Relaxed structures from a DFT study of AlCl2 adsorbed on Al/Ir-terminated IrAl(110)

They can include metastable forms and reference structures, such as a clean host or a free molecule. Learned potentials proposed many of the starting structures, and made any amorphous part.

A slab (Al33Cl2Ir32), relaxed in rev-vdW-DF2 with the first 32 atoms held:
67
Lattice="10.4141 0 0 -3.4714 9.8185 0 0 0 25" pbc="T T F"
Ir 0.868 1.227 6
Al 3.471 1.227 6
Ir 6.075 1.227 6
Al 8.678 1.227 6
Al 0 3.682 6
Ir 2.603 3.682 6
Al 5.207 3.682 6
Ir 7.81 3.682 6
Ir -0.868 6.136 6
Al 1.736 6.136 6
Ir 4.339 6.136 6
Al 6.943 6.136 6
Al -1.736 8.591 6
Ir 0.868 8.591 6
Al 3.471 8.591 6
Ir 6.075 8.591 6
Al 0 0 8.126
Ir 2.603 0 8.126
Al 5.207 0 8.126
Ir 7.81 0 8.126
Ir -0.868 2.455 8.126
Al 1.736 2.455 8.126
Ir 4.339 2.455 8.126
Al 6.943 2.455 8.126
Al -1.736 4.909 8.126
Ir 0.868 4.909 8.126
Al 3.471 4.909 8.126
Ir 6.075 4.909 8.126
Ir -2.603 7.364 8.126
Al 0 7.364 8.126
Ir 2.603 7.364 8.126
Al 5.207 7.364 8.126
Ir 0.864 1.229 10.195
Ir 6.084 1.217 10.211
Ir 2.6 3.685 10.195
Ir 7.816 3.679 10.198
Ir -0.862 6.132 10.198
Ir 4.33 6.142 10.201
Ir 0.881 8.586 10.212
Ir 6.067 8.599 10.201
Al 3.475 1.225 10.278
Al 8.682 1.233 10.269
Al 0.001 3.681 10.277
Al 5.21 3.682 10.255
Al 1.732 6.131 10.27
Al 6.947 6.134 10.272
Al -1.734 8.588 10.255
Al 3.468 8.594 10.308
Ir 9.544 2.444 12.278
Ir 4.345 2.49 12.261
Ir 0.877 4.914 12.278
Ir 6.078 4.883 12.265
Ir -2.577 7.37 12.265
Ir 2.613 7.374 12.347
Ir -0.898 9.801 12.261
Ir 4.333 9.809 12.345
Al 1.742 2.45 12.494
Al 6.945 2.429 12.544
Al -1.736 4.91 12.511
Al 5.263 7.325 12.461
Al 0.026 7.371 12.545
Al 3.478 4.941 12.557
Al 6.916 9.802 12.557
Al 5.129 0.055 12.658
Al 3.474 8.593 14.395
Cl 1.792 9.78 15.239
Cl 4.695 7.752 15.916

A slab (Al33Cl2Ir32), relaxed in rev-vdW-DF2 with the first 32 atoms held:
67
Lattice="10.4141 0 0 -3.4714 9.8185 0 0 0 25" pbc="T T F"
Ir 0.868 1.227 6
Al 3.471 1.227 6
Ir 6.075 1.227 6
Al 8.678 1.227 6
Al 0 3.682 6
Ir 2.603 3.682 6
Al 5.207 3.682 6
Ir 7.81 3.682 6
Ir -0.868 6.136 6
Al 1.736 6.136 6
Ir 4.339 6.136 6
Al 6.943 6.136 6
Al -1.736 8.591 6
Ir 0.868 8.591 6
Al 3.471 8.591 6
Ir 6.075 8.591 6
Al 0 0 8.126
Ir 2.603 0 8.126
Al 5.207 0 8.126
Ir 7.81 0 8.126
Ir -0.868 2.455 8.126
Al 1.736 2.455 8.126
Ir 4.339 2.455 8.126
Al 6.943 2.455 8.126
Al -1.736 4.909 8.126
Ir 0.868 4.909 8.126
Al 3.471 4.909 8.126
Ir 6.075 4.909 8.126
Ir -2.603 7.364 8.126
Al 0 7.364 8.126
Ir 2.603 7.364 8.126
Al 5.207 7.364 8.126
Ir 0.862 1.232 10.194
Ir 6.079 1.225 10.198
Ir 2.592 3.689 10.201
Ir 7.814 3.679 10.198
Ir -0.857 6.132 10.212
Ir 4.329 6.145 10.201
Ir 0.876 8.582 10.212
Ir 6.069 8.595 10.194
Al 3.473 1.229 10.255
Al 8.678 1.228 10.277
Al -0.006 3.678 10.269
Al 5.209 3.681 10.271
Al 1.73 6.14 10.31
Al 6.942 6.134 10.255
Al -1.734 8.59 10.277
Al 3.473 8.598 10.269
Ir 2.604 0.039 12.259
Ir 4.339 2.432 12.265
Ir -0.862 2.463 12.278
Ir 0.87 4.921 12.348
Ir 6.096 4.917 12.265
Ir 2.593 7.358 12.348
Ir 7.774 7.35 12.259
Ir 4.333 9.81 12.278
Al 6.938 2.458 12.512
Al -1.716 4.919 12.544
Al 3.522 4.873 12.464
Al -3.47 9.817 12.495
Al 1.733 9.797 12.544
Al 1.738 2.489 12.558
Al 5.176 7.35 12.558
Al -0.084 7.423 12.649
Al 1.724 6.144 14.394
Cl 0.037 7.338 15.226
Cl 2.934 5.289 15.918

A slab (Al33Cl2Ir32), relaxed in rev-vdW-DF2 with the first 32 atoms held:
67
Lattice="10.4141 0 0 -3.4714 9.8185 0 0 0 25" pbc="T T F"
Ir 0.868 1.227 6
Al 3.471 1.227 6
Ir 6.075 1.227 6
Al 8.678 1.227 6
Al 0 3.682 6
Ir 2.603 3.682 6
Al 5.207 3.682 6
Ir 7.81 3.682 6
Ir -0.868 6.136 6
Al 1.736 6.136 6
Ir 4.339 6.136 6
Al 6.943 6.136 6
Al -1.736 8.591 6
Ir 0.868 8.591 6
Al 3.471 8.591 6
Ir 6.075 8.591 6
Al 0 0 8.126
Ir 2.603 0 8.126
Al 5.207 0 8.126
Ir 7.81 0 8.126
Ir -0.868 2.455 8.126
Al 1.736 2.455 8.126
Ir 4.339 2.455 8.126
Al 6.943 2.455 8.126
Al -1.736 4.909 8.126
Ir 0.868 4.909 8.126
Al 3.471 4.909 8.126
Ir 6.075 4.909 8.126
Ir -2.603 7.364 8.126
Al 0 7.364 8.126
Ir 2.603 7.364 8.126
Al 5.207 7.364 8.126
Ir 0.864 1.231 10.196
Ir 6.079 1.224 10.196
Ir 2.595 3.689 10.206
Ir 7.815 3.679 10.196
Ir -0.858 6.131 10.206
Ir 4.33 6.142 10.206
Ir 0.876 8.584 10.206
Ir 6.07 8.594 10.196
Al 3.471 1.227 10.258
Al 8.678 1.227 10.279
Al -0.004 3.676 10.267
Al 5.208 3.681 10.275
Al 1.736 6.136 10.305
Al 6.943 6.136 10.258
Al -1.737 8.592 10.274
Al 3.475 8.597 10.267
Ir 2.602 0.028 12.265
Ir 4.34 2.426 12.265
Ir -0.859 2.467 12.279
Ir 0.874 4.918 12.339
Ir 6.102 4.918 12.266
Ir 2.598 7.355 12.339
Ir 7.784 7.356 12.266
Ir 4.331 9.806 12.278
Al 0.001 -0.001 12.505
Al 6.942 2.455 12.505
Al 3.533 4.866 12.538
Al -0.061 7.407 12.534
Al 1.741 2.482 12.554
Al -1.712 4.923 12.555
Al 5.184 7.35 12.555
Al 1.73 9.791 12.555
Al 1.737 6.134 14.396
Cl 3.224 5.076 15.547
Cl 0.253 7.19 15.551

A slab (Al33Cl2Ir32), relaxed in rev-vdW-DF2 with the first 32 atoms held:
67
Lattice="10.4141 0 0 -3.4714 9.8185 0 0 0 25" pbc="T T F"
Ir 0.868 1.227 6
Al 3.471 1.227 6
Ir 6.075 1.227 6
Al 8.678 1.227 6
Al 0 3.682 6
Ir 2.603 3.682 6
Al 5.207 3.682 6
Ir 7.81 3.682 6
Ir -0.868 6.136 6
Al 1.736 6.136 6
Ir 4.339 6.136 6
Al 6.943 6.136 6
Al -1.736 8.591 6
Ir 0.868 8.591 6
Al 3.471 8.591 6
Ir 6.075 8.591 6
Al 0 0 8.126
Ir 2.603 0 8.126
Al 5.207 0 8.126
Ir 7.81 0 8.126
Ir -0.868 2.455 8.126
Al 1.736 2.455 8.126
Ir 4.339 2.455 8.126
Al 6.943 2.455 8.126
Al -1.736 4.909 8.126
Ir 0.868 4.909 8.126
Al 3.471 4.909 8.126
Ir 6.075 4.909 8.126
Ir -2.603 7.364 8.126
Al 0 7.364 8.126
Ir 2.603 7.364 8.126
Al 5.207 7.364 8.126
Ir 0.889 1.205 10.208
Ir 6.055 1.245 10.216
Ir 2.627 3.669 10.216
Ir 7.808 3.685 10.192
Ir -0.868 6.135 10.2
Ir 4.343 6.135 10.192
Ir 0.84 8.604 10.208
Ir 6.073 8.591 10.199
Al 3.478 1.237 10.292
Al 8.681 1.228 10.265
Al 0 3.68 10.277
Al 5.215 3.694 10.3
Al 1.735 6.14 10.265
Al 6.945 6.139 10.262
Al -1.75 8.571 10.282
Al 3.469 8.591 10.277
Ir 7.818 0.016 12.275
Ir 9.532 2.446 12.27
Ir 0.881 4.922 12.275
Ir 6.105 4.952 12.282
Ir 2.6 7.348 12.27
Ir 7.793 7.339 12.283
Ir 2.615 0.017 12.365
Al 1.676 2.465 12.441
Ir 4.345 2.462 12.364
Al 1.765 9.766 12.443
Al 6.965 2.483 12.489
Al -1.712 4.902 12.544
Al 3.49 4.941 12.489
Al -0.007 7.365 12.521
Al 5.192 7.384 12.544
Al -3.469 9.812 12.52
Al 2.929 0.48 14.659
Cl 4.218 2.287 14.975
Cl -1.112 9.536 16.534

A slab (Al33Cl2Ir32), relaxed in rev-vdW-DF2 with the first 32 atoms held:
67
Lattice="10.4141 0 0 -3.4714 9.8185 0 0 0 25" pbc="T T F"
Ir 0.868 1.227 6
Al 3.471 1.227 6
Ir 6.075 1.227 6
Al 8.678 1.227 6
Al 0 3.682 6
Ir 2.603 3.682 6
Al 5.207 3.682 6
Ir 7.81 3.682 6
Ir -0.868 6.136 6
Al 1.736 6.136 6
Ir 4.339 6.136 6
Al 6.943 6.136 6
Al -1.736 8.591 6
Ir 0.868 8.591 6
Al 3.471 8.591 6
Ir 6.075 8.591 6
Al 0 0 8.126
Ir 2.603 0 8.126
Al 5.207 0 8.126
Ir 7.81 0 8.126
Ir -0.868 2.455 8.126
Al 1.736 2.455 8.126
Ir 4.339 2.455 8.126
Al 6.943 2.455 8.126
Al -1.736 4.909 8.126
Ir 0.868 4.909 8.126
Al 3.471 4.909 8.126
Ir 6.075 4.909 8.126
Ir -2.603 7.364 8.126
Al 0 7.364 8.126
Ir 2.603 7.364 8.126
Al 5.207 7.364 8.126
Ir 0.891 1.215 10.216
Ir 6.072 1.23 10.192
Ir 2.607 3.68 10.192
Ir 7.811 3.68 10.2
Ir -0.896 6.15 10.208
Ir 4.337 6.136 10.2
Ir 0.848 8.609 10.216
Ir 6.096 8.569 10.208
Al 3.48 1.239 10.3
Al 8.678 1.226 10.276
Al -0.001 3.685 10.265
Al 5.209 3.685 10.262
Al 1.734 6.136 10.276
Al 6.928 6.116 10.282
Al -1.729 8.601 10.292
Al 3.475 8.592 10.265
Ir -0.856 2.468 12.275
Ir 4.369 2.497 12.283
Ir 0.864 4.894 12.27
Ir 6.057 4.885 12.283
Ir 2.611 7.38 12.275
Ir 4.325 9.81 12.27
Ir 2.608 0.008 12.364
Al 10.354 0.011 12.442
Al 0.029 7.312 12.442
Ir -2.592 7.381 12.365
Al 5.23 0.029 12.489
Al 6.966 2.448 12.544
Al 1.754 2.486 12.489
Al 3.457 4.929 12.544
Al 8.671 4.91 12.521
Al 5.21 7.358 12.52
Al -2.271 7.841 14.659
Cl -0.985 9.649 14.975
Cl 7.589 7.072 16.536

A slab (Al33Cl2Ir32), relaxed in rev-vdW-DF2 with the first 32 atoms held:
67
Lattice="10.4141 0 0 -3.4714 9.8185 0 0 0 25" pbc="T T F"
Ir 0.868 1.227 6
Al 3.471 1.227 6
Ir 6.075 1.227 6
Al 8.678 1.227 6
Al 0 3.682 6
Ir 2.603 3.682 6
Al 5.207 3.682 6
Ir 7.81 3.682 6
Ir -0.868 6.136 6
Al 1.736 6.136 6
Ir 4.339 6.136 6
Al 6.943 6.136 6
Al -1.736 8.591 6
Ir 0.868 8.591 6
Al 3.471 8.591 6
Ir 6.075 8.591 6
Al 0 0 8.126
Ir 2.603 0 8.126
Al 5.207 0 8.126
Ir 7.81 0 8.126
Ir -0.868 2.455 8.126
Al 1.736 2.455 8.126
Ir 4.339 2.455 8.126
Al 6.943 2.455 8.126
Al -1.736 4.909 8.126
Ir 0.868 4.909 8.126
Al 3.471 4.909 8.126
Ir 6.075 4.909 8.126
Ir -2.603 7.364 8.126
Al 0 7.364 8.126
Ir 2.603 7.364 8.126
Al 5.207 7.364 8.126
Ir 0.857 1.233 10.201
Ir 6.08 1.224 10.198
Ir 2.595 3.69 10.201
Ir 7.823 3.677 10.212
Ir -0.859 6.127 10.211
Ir 4.334 6.139 10.194
Ir 0.873 8.588 10.198
Ir 6.071 8.595 10.194
Al 3.474 1.225 10.272
Al 8.674 1.222 10.269
Al -0.005 3.685 10.308
Al 5.207 3.679 10.255
Al 1.739 6.143 10.269
Al 6.945 6.135 10.277
Al -1.733 8.592 10.255
Al 3.472 8.591 10.277
Ir 7.819 0.006 12.278
Ir -0.861 2.465 12.346
Ir 4.364 2.461 12.265
Ir 0.86 4.899 12.346
Ir 6.042 4.893 12.26
Ir -2.599 7.4 12.26
Ir 2.601 7.354 12.279
Ir -0.866 9.792 12.265
Al 5.205 0.001 12.512
Al 1.79 2.416 12.461
Al 6.966 2.462 12.543
Al 0.001 7.339 12.544
Al 5.213 7.36 12.494
Al 0.005 0.032 12.557
Al 3.443 4.893 12.557
Al 8.598 4.965 12.653
Al -0.005 3.686 14.396
Cl -1.69 4.875 15.233
Cl 1.204 2.837 15.923
